Relaxed structures from a DFT study of these cases:
- Hf(NO3)4 adsorbed on amorphous TiO2 with 4.1 OH per nm²
- the reaction Hf(NO3)4 → Hf(NO3)3* + NO3* on amorphous TiO2 with 4.1 OH per nm²
- the reaction O-H* + Hf(NO3)4 → O-Hf(NO3)3* + HNO3 on amorphous TiO2 with 4.1 OH per nm²

They can include metastable forms and reference structures, such as a clean host or a free molecule. Learned potentials proposed many of the starting structures, and made any amorphous part.

A slab (H6HfN4O87Ti36), relaxed in r2SCAN+rVV10 with the first 47 atoms held:
134
Lattice="13 0 0 -6.5 11.2583 0 0 0 32.5" pbc="T T F"
O 7.145 3.862 6
O -3.152 5.491 6.403
O 4.19 3.112 6.476
O 3.922 0.177 6.751
Ti 8.773 4.061 6.781
O -2.293 8.465 6.923
O 9.6 2.466 7.042
Ti 5.65 3.967 7.07
Ti -2.344 6.75 7.476
Ti 3.905 1.723 7.724
O 5.365 5.664 7.66
Ti -2.189 10.043 7.885
O -0.652 6.258 7.987
Ti 9.406 1.253 8.396
O 8.118 4.448 8.43
O 4.618 8.38 8.356
O 4.009 11.092 8.418
O 5.609 2.754 8.466
O 7.615 0.843 8.588
O 2.293 1.978 8.579
O -0.467 9.516 8.633
O -3.709 9.711 8.83
Ti 5.281 6.845 9.042
O 4.681 0.531 9.054
O -3.212 6.684 9.059
O 7.301 7.459 9.077
O 1.489 4.777 9.332
O 6.505 10.214 9.358
Ti 4.756 9.804 9.48
Ti 6.247 1.338 9.596
Ti 8.244 5.801 9.605
Ti 0.102 5.889 9.558
Ti -5.104 9.102 9.731
O 9.808 2.031 9.946
O 3.756 6.204 9.909
Ti 1.299 1.832 10.098
Ti 0.307 9.35 10.187
O 2.165 9.78 10.227
O -0.526 1.768 10.281
O 6.402 5.481 10.282
O 0.693 7.411 10.531
Ti 2.87 4.807 10.566
O -1.097 5.112 10.661
O 4.293 3.589 10.766
O 5.373 8.192 10.752
O -0.17 11.157 10.923
O 1.778 0.325 10.963
O 6.779 2.559 11.08
Ti 10.99 1.426 11.2
O 8.887 5.024 11.15
O -1.398 8.995 11.244
O 1.811 3.08 11.344
O 4.376 10.723 11.28
Ti 5.809 4.255 11.442
O -4.39 8.789 11.435
Ti -2.464 4.945 11.823
Ti 2.659 10.141 11.961
O 10.703 3.055 12.135
O 1.964 5.532 12.094
O 8.756 0.725 12.167
Ti 1.519 7.302 12.29
Ti -2.826 8.581 12.323
O 4.694 5.589 12.357
Ti 5.077 7.506 12.367
O 3.118 8.144 12.358
O 0.917 9.352 12.414
O -2.47 6.766 12.499
Ti -0.746 10.436 12.601
Ti 2.14 0.068 12.732
Ti 7.452 1.858 12.703
O -2.683 10.621 12.758
O 6.801 7.01 12.979
O 11.905 1.185 13.094
Ti 1.874 3.372 13.216
O 6.33 3.881 13.314
O 6.26 0.732 13.48
O 5.439 8.999 13.462
O 2.137 1.625 13.599
O -5.586 10.34 13.634
O -2.24 4.753 13.766
Ti -1.44 3.011 13.866
O 0.265 3.711 13.933
O 0.529 6.876 13.889
O -1.189 9.046 13.881
Ti 5.358 10.806 13.95
H 0.305 5.937 14.011
Ti 7.316 8.379 14.015
O 8.39 2.626 14.132
O -3.785 8.191 14.056
O 3.461 10.535 14.087
O 3.255 4.014 14.207
Ti 4.778 4.945 14.184
Ti -2.959 6.432 14.399
O 4.378 6.691 14.627
O 8.492 5.643 14.986
H 7.074 0.44 15.084
Ti 7.485 4.171 15.066
Ti -0.377 8.208 15.221
O 1.278 9.023 15.28
O 10.817 2.463 15.375
O -1.658 6.831 15.513
O 7.861 0.43 15.654
O 5.866 4.68 15.676
O 6.716 8.127 15.697
Ti 2.65 10.092 15.738
O 5.802 11.127 15.68
Ti 9.094 1.923 15.814
Ti 5.005 7.547 16.125
H 6.334 10.473 16.155
H -1.879 10.037 16.297
O 3.928 8.958 16.369
O 8.203 3.264 16.541
O -1.269 9.354 16.594
O 9.906 0.432 16.803
H 10.881 0.409 16.77
O 0.325 7.553 17.307
H 5.296 5.664 17.64
O 4.926 6.556 17.615
O 5.797 0.251 17.778
O -0.42 5.539 17.765
N -0.474 6.71 17.935
O 1.613 9.857 17.863
Hf -0.493 9.423 18.545
O -1.261 7.302 18.732
N 6.263 0.816 18.838
N 2.164 9.268 18.905
O 6.403 1.989 18.962
O 3.327 9.27 19.117
O -2.549 9.873 19.089
O 1.284 8.72 19.654
O 0.064 11.209 19.746
N -2.447 9.479 20.331
O -1.266 9.071 20.61
O -3.353 9.505 21.095

A slab (H6HfN4O87Ti36), relaxed in r2SCAN+rVV10 with the first 47 atoms held:
134
Lattice="13 0 0 -6.5 11.2583 0 0 0 32.5" pbc="T T F"
O 7.145 3.862 6
O -3.152 5.491 6.403
O 4.19 3.112 6.476
O 3.922 0.177 6.751
Ti 8.773 4.061 6.781
O -2.293 8.465 6.923
O 9.6 2.466 7.042
Ti 5.65 3.967 7.07
Ti -2.344 6.75 7.476
Ti 3.905 1.723 7.724
O 5.365 5.664 7.66
Ti -2.189 10.043 7.885
O -0.652 6.258 7.987
Ti 9.406 1.253 8.396
O 8.118 4.448 8.43
O 4.618 8.38 8.356
O 4.009 11.092 8.418
O 5.609 2.754 8.466
O 7.615 0.843 8.588
O 2.293 1.978 8.579
O -0.467 9.516 8.633
O -3.709 9.711 8.83
Ti 5.281 6.845 9.042
O 4.681 0.531 9.054
O -3.212 6.684 9.059
O 7.301 7.459 9.077
O 1.489 4.777 9.332
O 6.505 10.214 9.358
Ti 4.756 9.804 9.48
Ti 6.247 1.338 9.596
Ti 8.244 5.801 9.605
Ti 0.102 5.889 9.558
Ti -5.104 9.102 9.731
O 9.808 2.031 9.946
O 3.756 6.204 9.909
Ti 1.299 1.832 10.098
Ti 0.307 9.35 10.187
O 2.165 9.78 10.227
O -0.526 1.768 10.281
O 6.402 5.481 10.282
O 0.693 7.411 10.531
Ti 2.87 4.807 10.566
O -1.097 5.112 10.661
O 4.293 3.589 10.766
O 5.373 8.192 10.752
O -0.17 11.157 10.923
O 1.778 0.325 10.963
O 6.776 2.559 11.079
Ti 10.99 1.428 11.202
O 8.892 5.027 11.15
O -1.406 8.995 11.231
O 1.81 3.08 11.345
O 4.374 10.727 11.279
Ti 5.808 4.257 11.443
O -4.395 8.792 11.437
Ti -2.46 4.947 11.829
Ti 2.659 10.137 11.96
O 10.695 3.057 12.145
O 1.965 5.531 12.093
O 8.751 0.721 12.165
Ti 1.514 7.298 12.29
Ti -2.825 8.579 12.319
O 4.693 5.589 12.358
Ti 5.077 7.508 12.369
O 3.114 8.144 12.36
O 0.912 9.352 12.406
O -2.476 6.766 12.502
Ti -0.75 10.433 12.592
Ti 2.138 0.064 12.732
Ti 7.446 1.849 12.699
O -2.684 10.617 12.761
O 6.798 7.01 12.979
O 11.904 1.186 13.094
Ti 1.877 3.367 13.218
O 6.331 3.881 13.315
O 6.255 0.722 13.483
O 5.436 9.002 13.463
O 2.145 1.621 13.597
O -5.588 10.342 13.64
O -2.21 4.768 13.776
Ti -1.443 3.009 13.873
O 0.269 3.697 13.94
O 0.496 6.85 13.866
O -1.19 9.024 13.853
H 0.267 5.91 13.977
Ti 7.313 8.382 14.015
Ti 5.352 10.809 13.956
O 8.377 2.607 14.134
O -3.79 8.188 14.054
O 3.459 10.545 14.091
O 3.258 4.013 14.207
Ti 4.779 4.948 14.185
Ti -2.958 6.441 14.409
O 4.377 6.691 14.632
O 8.506 5.627 14.985
H 7.072 0.411 15.06
Ti 7.485 4.161 15.065
Ti -0.363 8.208 15.198
O 1.336 8.942 15.228
O 10.797 2.456 15.371
O -1.68 6.89 15.547
O 7.832 0.399 15.667
O 5.871 4.68 15.676
O 6.721 8.117 15.695
Ti 2.644 10.063 15.737
O 5.801 11.14 15.683
Ti 9.079 1.896 15.814
Ti 5.011 7.544 16.131
H -1.758 10.187 16.168
H 6.35 10.503 16.161
O 3.946 8.963 16.372
O 8.187 3.239 16.542
O -1.071 9.582 16.466
O 9.894 0.42 16.804
H 10.869 0.4 16.774
O 0.227 7.63 17.347
O 4.92 6.555 17.622
H 5.284 5.661 17.656
O 1.571 9.847 17.784
O -0.44 5.62 17.925
O 5.331 0.358 18.093
N -0.468 6.792 18.086
O -2.816 9.426 18.458
Hf -0.575 9.527 18.491
N 2.093 9.319 18.871
N 6.121 0.904 18.968
O -1.133 7.395 18.986
O 6.208 2.077 19.13
O 3.253 9.31 19.1
O 6.789 0.025 19.617
O 1.194 8.831 19.638
N -2.924 9.55 19.733
O -3.953 9.554 20.323
O -1.767 9.68 20.31

A slab (H6HfN4O87Ti36), relaxed in r2SCAN+rVV10 with the first 47 atoms held:
134
Lattice="13 0 0 -6.5 11.2583 0 0 0 32.5" pbc="T T F"
O 7.145 3.862 6
O -3.152 5.491 6.403
O 4.19 3.112 6.476
O 3.922 0.177 6.751
Ti 8.773 4.061 6.781
O -2.293 8.465 6.923
O 9.6 2.466 7.042
Ti 5.65 3.967 7.07
Ti -2.344 6.75 7.476
Ti 3.905 1.723 7.724
O 5.365 5.664 7.66
Ti -2.189 10.043 7.885
O -0.652 6.258 7.987
Ti 9.406 1.253 8.396
O 8.118 4.448 8.43
O 4.618 8.38 8.356
O 4.009 11.092 8.418
O 5.609 2.754 8.466
O 7.615 0.843 8.588
O 2.293 1.978 8.579
O -0.467 9.516 8.633
O -3.709 9.711 8.83
Ti 5.281 6.845 9.042
O 4.681 0.531 9.054
O -3.212 6.684 9.059
O 7.301 7.459 9.077
O 1.489 4.777 9.332
O 6.505 10.214 9.358
Ti 4.756 9.804 9.48
Ti 6.247 1.338 9.596
Ti 8.244 5.801 9.605
Ti 0.102 5.889 9.558
Ti -5.104 9.102 9.731
O 9.808 2.031 9.946
O 3.756 6.204 9.909
Ti 1.299 1.832 10.098
Ti 0.307 9.35 10.187
O 2.165 9.78 10.227
O -0.526 1.768 10.281
O 6.402 5.481 10.282
O 0.693 7.411 10.531
Ti 2.87 4.807 10.566
O -1.097 5.112 10.661
O 4.293 3.589 10.766
O 5.373 8.192 10.752
O -0.17 11.157 10.923
O 1.778 0.325 10.963
O 6.784 2.57 11.066
Ti 10.989 1.431 11.205
O 8.907 5.057 11.161
O 1.808 3.086 11.335
O -1.365 8.968 11.269
O 4.389 10.722 11.279
Ti 5.805 4.257 11.445
O -4.375 8.751 11.422
Ti -2.451 4.958 11.848
Ti 2.665 10.152 11.956
O 8.782 0.742 12.149
O 10.706 3.067 12.144
O 1.953 5.525 12.098
Ti 1.535 7.309 12.277
O 3.131 8.142 12.338
Ti -2.825 8.573 12.32
O 4.687 5.584 12.367
Ti 5.076 7.499 12.363
O 0.938 9.365 12.445
O -2.41 6.766 12.564
Ti -0.748 10.443 12.601
Ti 2.144 0.065 12.732
Ti 7.468 1.868 12.682
O -2.678 10.605 12.702
O 6.808 6.999 12.952
O 11.866 1.183 13.103
Ti 1.838 3.389 13.209
O 6.325 3.867 13.313
O 6.292 0.736 13.455
O 5.429 8.956 13.502
O 2.061 1.628 13.565
O -5.62 10.326 13.585
O -2.253 4.746 13.803
Ti -1.477 3.007 13.896
O 0.232 3.697 13.949
O 0.602 6.958 13.91
Ti 5.397 10.797 13.941
H 0.348 6.029 14.045
O -3.775 8.18 14.037
Ti 7.313 8.353 14.001
O -1.157 9.128 13.953
O 3.442 10.481 14.04
O 8.383 2.603 14.141
O 3.226 4.003 14.205
Ti 4.752 4.938 14.196
Ti -2.932 6.451 14.454
O 4.342 6.676 14.649
O 8.492 5.608 14.881
H 7.085 0.42 15
Ti 7.47 4.161 15.049
O 4.204 1.173 15.348
Ti -0.388 8.237 15.26
O 10.773 2.431 15.407
O -1.501 6.784 15.488
O 7.829 0.382 15.63
O 1.275 8.94 15.639
O 5.792 11.158 15.641
O 5.861 4.687 15.668
O 6.738 8.05 15.679
Ti 2.685 10.074 15.677
O -3.18 10.463 15.703
Ti 9.053 1.898 15.827
N 3.868 0.298 16.088
Ti 5.006 7.567 16.119
H 6.528 10.873 16.218
O 3.956 9.002 16.4
O 8.171 3.242 16.541
O 9.803 0.342 16.845
O -3.593 7.668 16.819
H 10.769 0.317 16.947
O -1.162 9.127 16.882
H -0.482 9.671 17.301
O 4.051 0.356 17.365
O -5.078 10.586 17.424
O 4.947 6.603 17.621
H 5.426 5.768 17.695
O 8.016 6.196 17.668
N 8.494 7.285 17.679
Hf -3.089 9.569 17.817
O 8.217 8.193 18.515
N -5.248 10.941 18.663
O 0.271 0.232 19.052
O -2.318 8.13 19.33
O -1.581 10.138 19.329
O -4.243 10.64 19.395
N -1.509 8.967 19.878
O -0.777 8.702 20.773

A slab (H6HfN4O87Ti36), relaxed in r2SCAN+rVV10 with the first 47 atoms held:
134
Lattice="13 0 0 -6.5 11.2583 0 0 0 32.5" pbc="T T F"
O 7.145 3.862 6
O -3.152 5.491 6.403
O 4.19 3.112 6.476
O 3.922 0.177 6.751
Ti 8.773 4.061 6.781
O -2.293 8.465 6.923
O 9.6 2.466 7.042
Ti 5.65 3.967 7.07
Ti -2.344 6.75 7.476
Ti 3.905 1.723 7.724
O 5.365 5.664 7.66
Ti -2.189 10.043 7.885
O -0.652 6.258 7.987
Ti 9.406 1.253 8.396
O 8.118 4.448 8.43
O 4.618 8.38 8.356
O 4.009 11.092 8.418
O 5.609 2.754 8.466
O 7.615 0.843 8.588
O 2.293 1.978 8.579
O -0.467 9.516 8.633
O -3.709 9.711 8.83
Ti 5.281 6.845 9.042
O 4.681 0.531 9.054
O -3.212 6.684 9.059
O 7.301 7.459 9.077
O 1.489 4.777 9.332
O 6.505 10.214 9.358
Ti 4.756 9.804 9.48
Ti 6.247 1.338 9.596
Ti 8.244 5.801 9.605
Ti 0.102 5.889 9.558
Ti -5.104 9.102 9.731
O 9.808 2.031 9.946
O 3.756 6.204 9.909
Ti 1.299 1.832 10.098
Ti 0.307 9.35 10.187
O 2.165 9.78 10.227
O -0.526 1.768 10.281
O 6.402 5.481 10.282
O 0.693 7.411 10.531
Ti 2.87 4.807 10.566
O -1.097 5.112 10.661
O 4.293 3.589 10.766
O 5.373 8.192 10.752
O -0.17 11.157 10.923
O 1.778 0.325 10.963
O 6.787 2.591 11.092
Ti 10.987 1.419 11.195
O 8.908 5.065 11.164
O 1.824 3.079 11.335
O -1.36 8.969 11.338
O 4.389 10.727 11.255
Ti 5.798 4.263 11.445
O -4.437 8.712 11.429
Ti -2.443 4.949 11.841
Ti 2.672 10.125 11.955
O 1.952 5.523 12.097
O 8.791 0.72 12.174
O 10.672 3.049 12.154
O 4.649 5.607 12.316
Ti 1.517 7.305 12.3
O 3.133 8.146 12.316
Ti -2.88 8.551 12.291
Ti 5.065 7.522 12.363
O 0.947 9.342 12.424
O -2.398 6.766 12.529
Ti 2.181 0.074 12.737
Ti 7.468 1.831 12.674
Ti -0.733 10.379 12.692
O -2.701 10.511 12.778
O 6.793 6.952 12.996
O 11.922 1.178 13.08
Ti 1.893 3.374 13.206
O 6.232 0.771 13.437
O 6.222 3.941 13.379
O 5.526 8.998 13.432
O 2.263 1.639 13.575
O -5.535 10.342 13.651
O -2.155 4.762 13.785
Ti -1.48 2.988 13.873
O 0.261 3.574 13.869
O 0.543 6.936 13.895
Ti 5.467 10.816 13.926
O -3.747 8.174 14.039
Ti 7.338 8.321 14.003
O 3.547 10.496 13.984
O 8.318 2.698 14.104
Ti 4.726 5.019 14.134
H 0.333 6.006 14.079
O -0.959 9.332 14.205
O 3.215 4.086 14.267
Ti -2.854 6.445 14.433
O 4.26 6.819 14.479
H 7.095 0.341 14.937
O 8.583 5.597 14.996
Ti 7.415 4.273 15.063
O 1.57 8.918 15.306
O 10.702 2.455 15.368
Ti -0.208 8.256 15.44
O 7.899 0.352 15.487
O -1.583 6.887 15.535
Ti 2.807 10.093 15.622
O 5.844 5.086 15.654
O 6.731 7.971 15.674
O 5.798 11.175 15.665
Ti 8.972 1.936 15.776
Ti 4.994 7.437 16.006
O 0.675 4.888 16.138
H 6.186 10.483 16.218
O 4.189 8.977 16.287
O 8.006 3.248 16.507
O 9.788 0.435 16.808
H 10.743 0.505 16.953
N 1.281 5.489 16.972
O 1.37 6.781 16.986
O -0.593 8.967 17.037
O 4.175 6.495 17.515
H 4.579 5.627 17.657
O 1.899 4.935 17.939
H -0.659 8.53 17.895
O 2.544 8.952 18.444
Hf 2.538 6.811 18.976
N 3.637 9.223 19.103
O 4.094 10.316 19.189
O 0.41 7.266 19.359
O 4.157 8.184 19.636
O 3.942 5.455 19.937
O 1.892 5.291 20.524
N 0.603 7.845 20.512
N 3.07 4.823 20.678
O 1.841 7.887 20.83
O -0.28 8.29 21.169
O 3.359 3.927 21.398

A slab (H6HfN4O87Ti36), relaxed in r2SCAN+rVV10 with the first 47 atoms held:
134
Lattice="13 0 0 -6.5 11.2583 0 0 0 32.5" pbc="T T F"
O 7.145 3.862 6
O -3.152 5.491 6.403
O 4.19 3.112 6.476
O 3.922 0.177 6.751
Ti 8.773 4.061 6.781
O -2.293 8.465 6.923
O 9.6 2.466 7.042
Ti 5.65 3.967 7.07
Ti -2.344 6.75 7.476
Ti 3.905 1.723 7.724
O 5.365 5.664 7.66
Ti -2.189 10.043 7.885
O -0.652 6.258 7.987
Ti 9.406 1.253 8.396
O 8.118 4.448 8.43
O 4.618 8.38 8.356
O 4.009 11.092 8.418
O 5.609 2.754 8.466
O 7.615 0.843 8.588
O 2.293 1.978 8.579
O -0.467 9.516 8.633
O -3.709 9.711 8.83
Ti 5.281 6.845 9.042
O 4.681 0.531 9.054
O -3.212 6.684 9.059
O 7.301 7.459 9.077
O 1.489 4.777 9.332
O 6.505 10.214 9.358
Ti 4.756 9.804 9.48
Ti 6.247 1.338 9.596
Ti 8.244 5.801 9.605
Ti 0.102 5.889 9.558
Ti -5.104 9.102 9.731
O 9.808 2.031 9.946
O 3.756 6.204 9.909
Ti 1.299 1.832 10.098
Ti 0.307 9.35 10.187
O 2.165 9.78 10.227
O -0.526 1.768 10.281
O 6.402 5.481 10.282
O 0.693 7.411 10.531
Ti 2.87 4.807 10.566
O -1.097 5.112 10.661
O 4.293 3.589 10.766
O 5.373 8.192 10.752
O -0.17 11.157 10.923
O 1.778 0.325 10.963
O 6.778 2.567 11.078
Ti 10.991 1.427 11.201
O 8.893 5.034 11.153
O 1.808 3.081 11.344
O -1.383 8.986 11.269
O 4.377 10.726 11.275
Ti 5.805 4.261 11.445
O -4.399 8.77 11.432
Ti -2.458 4.948 11.829
Ti 2.664 10.137 11.961
O 10.696 3.056 12.144
O 1.963 5.53 12.095
O 8.76 0.721 12.163
Ti 1.523 7.301 12.28
Ti -2.84 8.579 12.315
O 4.687 5.595 12.351
Ti 5.083 7.511 12.371
O 3.121 8.145 12.353
O 0.921 9.347 12.416
O -2.458 6.77 12.502
Ti -0.743 10.428 12.615
Ti 2.152 0.08 12.733
Ti 7.452 1.847 12.689
O -2.682 10.598 12.755
O 6.806 7.009 12.969
O 11.909 1.19 13.092
Ti 1.872 3.379 13.219
O 6.313 3.893 13.324
O 6.252 0.736 13.471
O 5.456 9.008 13.458
O 2.157 1.634 13.598
O -5.574 10.354 13.629
O -2.215 4.763 13.774
Ti -1.45 3.009 13.875
O 0.264 3.7 13.945
O 0.494 6.845 13.853
H 0.303 5.9 13.987
O -3.772 8.202 14.041
Ti 7.329 8.39 13.991
O -1.135 9.109 13.977
Ti 5.369 10.817 13.956
O 8.367 2.618 14.125
O 3.476 10.544 14.078
O 3.248 4.026 14.209
Ti 4.768 4.961 14.181
Ti -2.957 6.438 14.4
O 4.378 6.713 14.609
O 8.499 5.626 14.98
H 7.075 0.375 15.058
Ti 7.466 4.177 15.061
Ti -0.299 8.165 15.215
O 1.383 8.949 15.24
O 10.779 2.456 15.37
O -1.701 6.899 15.527
O 7.849 0.376 15.646
O 5.862 4.737 15.677
O 6.775 8.113 15.678
Ti 2.691 10.062 15.733
O 5.818 11.166 15.678
Ti 9.054 1.901 15.801
Ti 5.065 7.535 16.105
H 6.315 10.499 16.172
O 4.056 8.989 16.32
O 8.155 3.236 16.533
O 9.872 0.426 16.807
H 10.844 0.422 16.827
O -0.81 9.096 16.914
O 2.128 5.515 16.988
O 0.561 7.044 17.008
H -1.754 9.275 16.986
N 1.523 6.361 17.567
H 5.189 5.709 17.729
O 4.942 6.638 17.656
O 1.838 9.489 17.844
Hf 0.091 8.394 18.737
O 1.696 6.717 18.77
N 2.517 9.561 18.984
O -1.104 6.58 19.071
O 3.606 10.012 19.066
O -1.984 9.102 19.265
O -0.329 10.448 19.444
N -1.603 10.297 19.572
O 1.848 9.073 19.943
O -2.342 11.158 19.926
N -0.992 6.629 20.361
O -0.25 7.615 20.75
O -1.506 5.857 21.098

A slab (H6HfN4O87Ti36), relaxed in r2SCAN+rVV10 with the first 47 atoms held:
134
Lattice="13 0 0 -6.5 11.2583 0 0 0 32.5" pbc="T T F"
O 7.145 3.862 6
O -3.152 5.491 6.403
O 4.19 3.112 6.476
O 3.922 0.177 6.751
Ti 8.773 4.061 6.781
O -2.293 8.465 6.923
O 9.6 2.466 7.042
Ti 5.65 3.967 7.07
Ti -2.344 6.75 7.476
Ti 3.905 1.723 7.724
O 5.365 5.664 7.66
Ti -2.189 10.043 7.885
O -0.652 6.258 7.987
Ti 9.406 1.253 8.396
O 8.118 4.448 8.43
O 4.618 8.38 8.356
O 4.009 11.092 8.418
O 5.609 2.754 8.466
O 7.615 0.843 8.588
O 2.293 1.978 8.579
O -0.467 9.516 8.633
O -3.709 9.711 8.83
Ti 5.281 6.845 9.042
O 4.681 0.531 9.054
O -3.212 6.684 9.059
O 7.301 7.459 9.077
O 1.489 4.777 9.332
O 6.505 10.214 9.358
Ti 4.756 9.804 9.48
Ti 6.247 1.338 9.596
Ti 8.244 5.801 9.605
Ti 0.102 5.889 9.558
Ti -5.104 9.102 9.731
O 9.808 2.031 9.946
O 3.756 6.204 9.909
Ti 1.299 1.832 10.098
Ti 0.307 9.35 10.187
O 2.165 9.78 10.227
O -0.526 1.768 10.281
O 6.402 5.481 10.282
O 0.693 7.411 10.531
Ti 2.87 4.807 10.566
O -1.097 5.112 10.661
O 4.293 3.589 10.766
O 5.373 8.192 10.752
O -0.17 11.157 10.923
O 1.778 0.325 10.963
O 6.784 2.591 11.095
Ti 10.986 1.418 11.195
O 8.911 5.068 11.165
O 1.829 3.077 11.333
O -1.36 8.968 11.329
O 4.388 10.725 11.254
Ti 5.796 4.265 11.448
O -4.434 8.716 11.431
Ti -2.44 4.951 11.843
Ti 2.67 10.125 11.955
O 1.953 5.522 12.096
O 8.791 0.721 12.17
O 10.666 3.05 12.156
O 4.649 5.608 12.323
Ti 1.516 7.303 12.298
O 3.133 8.146 12.322
Ti -2.873 8.553 12.289
Ti 5.061 7.523 12.362
O 0.95 9.343 12.425
O -2.397 6.767 12.532
Ti 2.179 0.069 12.735
Ti 7.467 1.828 12.675
Ti -0.731 10.376 12.691
O -2.7 10.512 12.774
O 6.792 6.956 12.988
O 11.903 1.169 13.08
Ti 1.897 3.364 13.203
O 6.236 0.763 13.443
O 6.224 3.943 13.383
O 5.518 8.995 13.441
O 2.271 1.632 13.575
O -5.543 10.342 13.647
O 0.255 3.548 13.843
O -2.139 4.769 13.791
Ti -1.487 2.984 13.872
O 0.534 6.94 13.885
Ti 5.452 10.815 13.937
O -3.743 8.176 14.038
Ti 7.344 8.325 13.989
O 3.527 10.501 13.996
O 8.317 2.694 14.105
Ti 4.724 5.019 14.144
H 0.331 6.009 14.07
O -0.966 9.3 14.175
O 3.217 4.081 14.264
Ti -2.852 6.448 14.434
O 4.252 6.809 14.5
H 7.093 0.345 14.944
O 8.588 5.599 14.986
Ti 7.416 4.275 15.061
O 10.698 2.457 15.373
O 1.55 8.905 15.382
O 7.895 0.354 15.498
Ti -0.223 8.263 15.457
O -1.604 6.916 15.565
Ti 2.804 10.095 15.643
O 5.852 5.086 15.659
O 6.763 7.969 15.668
O 5.818 11.223 15.658
Ti 8.97 1.938 15.779
O 0.725 4.89 16.024
Ti 5.021 7.464 16
O 4.252 9.028 16.212
H 6.192 10.533 16.223
O 8.008 3.254 16.507
O 9.784 0.433 16.819
N 1.34 5.473 16.864
H 10.738 0.499 16.971
O 1.236 6.759 17.042
O -0.654 9.057 17.014
O 4.252 6.623 17.589
H -1.398 8.896 17.599
O 2.147 4.918 17.671
H 4.654 5.752 17.727
O 2.659 8.85 18.277
Hf 2.468 6.739 18.948
N 3.583 9.148 19.135
O 4.139 10.198 19.171
O 0.501 5.791 19.457
O 3.812 5.236 19.785
O 0.797 7.881 19.815
N -0.023 6.887 19.883
O 3.835 8.177 19.935
O -1.142 6.981 20.275
N 3.425 5.364 21.025
O 2.499 6.237 21.141
O 3.889 4.738 21.919

A slab (H5HfN3O84Ti36), relaxed in r2SCAN+rVV10 with the first 47 atoms held:
129
Lattice="13 0 0 -6.5 11.2583 0 0 0 32.5" pbc="T T F"
O 7.145 3.862 6
O -3.152 5.491 6.403
O 4.19 3.112 6.476
O 3.922 0.177 6.751
Ti 8.773 4.061 6.781
O -2.293 8.465 6.923
O 9.6 2.466 7.042
Ti 5.65 3.967 7.07
Ti -2.344 6.75 7.476
Ti 3.905 1.723 7.724
O 5.365 5.664 7.66
Ti -2.189 10.043 7.885
O -0.652 6.258 7.987
Ti 9.406 1.253 8.396
O 8.118 4.448 8.43
O 4.618 8.38 8.356
O 4.009 11.092 8.418
O 5.609 2.754 8.466
O 7.615 0.843 8.588
O 2.293 1.978 8.579
O -0.467 9.516 8.633
O -3.709 9.711 8.83
Ti 5.281 6.845 9.042
O 4.681 0.531 9.054
O -3.212 6.684 9.059
O 7.301 7.459 9.077
O 1.489 4.777 9.332
O 6.505 10.214 9.358
Ti 4.756 9.804 9.48
Ti 6.247 1.338 9.596
Ti 8.244 5.801 9.605
Ti 0.102 5.889 9.558
Ti -5.104 9.102 9.731
O 9.808 2.031 9.946
O 3.756 6.204 9.909
Ti 1.299 1.832 10.098
Ti 0.307 9.35 10.187
O 2.165 9.78 10.227
O -0.526 1.768 10.281
O 6.402 5.481 10.282
O 0.693 7.411 10.531
Ti 2.87 4.807 10.566
O -1.097 5.112 10.661
O 4.293 3.589 10.766
O 5.373 8.192 10.752
O -0.17 11.157 10.923
O 1.778 0.325 10.963
O 6.782 2.58 11.071
Ti 10.987 1.422 11.196
O 8.904 5.035 11.152
O 1.808 3.079 11.344
O -1.363 8.969 11.317
O 4.396 10.723 11.272
Ti 5.806 4.26 11.448
O -4.424 8.731 11.428
Ti -2.451 4.944 11.835
Ti 2.666 10.134 11.956
O 1.968 5.518 12.103
O 8.778 0.72 12.157
O 10.699 3.052 12.154
Ti 1.513 7.3 12.286
Ti -2.865 8.563 12.295
O 4.688 5.604 12.374
Ti 5.065 7.512 12.358
O 3.138 8.132 12.36
O 0.951 9.344 12.428
O -2.453 6.76 12.514
Ti 2.169 0.083 12.729
Ti 7.449 1.836 12.672
Ti -0.736 10.383 12.678
O -2.701 10.548 12.757
O 6.805 6.984 12.992
O 11.928 1.186 13.081
Ti 1.884 3.385 13.218
O 6.317 3.896 13.324
O 6.246 0.754 13.457
O 5.474 8.979 13.472
O 2.194 1.638 13.589
O -5.577 10.345 13.603
O -2.19 4.757 13.79
O 0.43 6.91 13.79
Ti -1.45 3.003 13.883
Ti 5.431 10.811 13.908
O 0.274 3.655 13.956
H 0.265 5.967 13.954
O -3.76 8.202 14.033
Ti 7.34 8.362 13.982
O 3.504 10.496 14.005
O 8.366 2.603 14.123
O -1.023 9.257 14.118
O 3.259 4.029 14.224
Ti 4.78 4.959 14.199
Ti -2.932 6.438 14.413
O 4.354 6.702 14.698
H 7.086 0.327 15
O 8.522 5.613 14.991
Ti 7.481 4.164 15.06
O 10.772 2.409 15.371
Ti -0.293 8.216 15.41
O 1.493 8.822 15.39
O 7.877 0.31 15.568
O -1.706 6.913 15.554
Ti 2.744 10.044 15.623
O 5.814 11.15 15.648
O 5.883 4.724 15.678
O 6.79 8.122 15.699
Ti 9.046 1.865 15.787
Ti 5.095 7.564 16.123
H 6.307 10.47 16.128
O 0.76 6.269 16.401
O 4.084 9.005 16.384
O 8.162 3.196 16.531
O 9.835 0.348 16.817
H 10.807 0.357 16.85
O -0.712 9.022 16.972
N 1.646 6.178 17.211
O 2.428 5.177 17.264
H -1.512 8.833 17.469
O 4.944 6.673 17.726
O 1.882 7.079 18.098
Hf 3.634 6.066 18.949
O 4.13 3.991 19.2
N 3.07 3.665 19.89
O 2.28 4.658 20.096
O 2.872 2.561 20.276
O 3.303 7.716 20.307
O 4.782 6.238 20.811
N 4.204 7.338 21.168
O 4.458 7.935 22.156
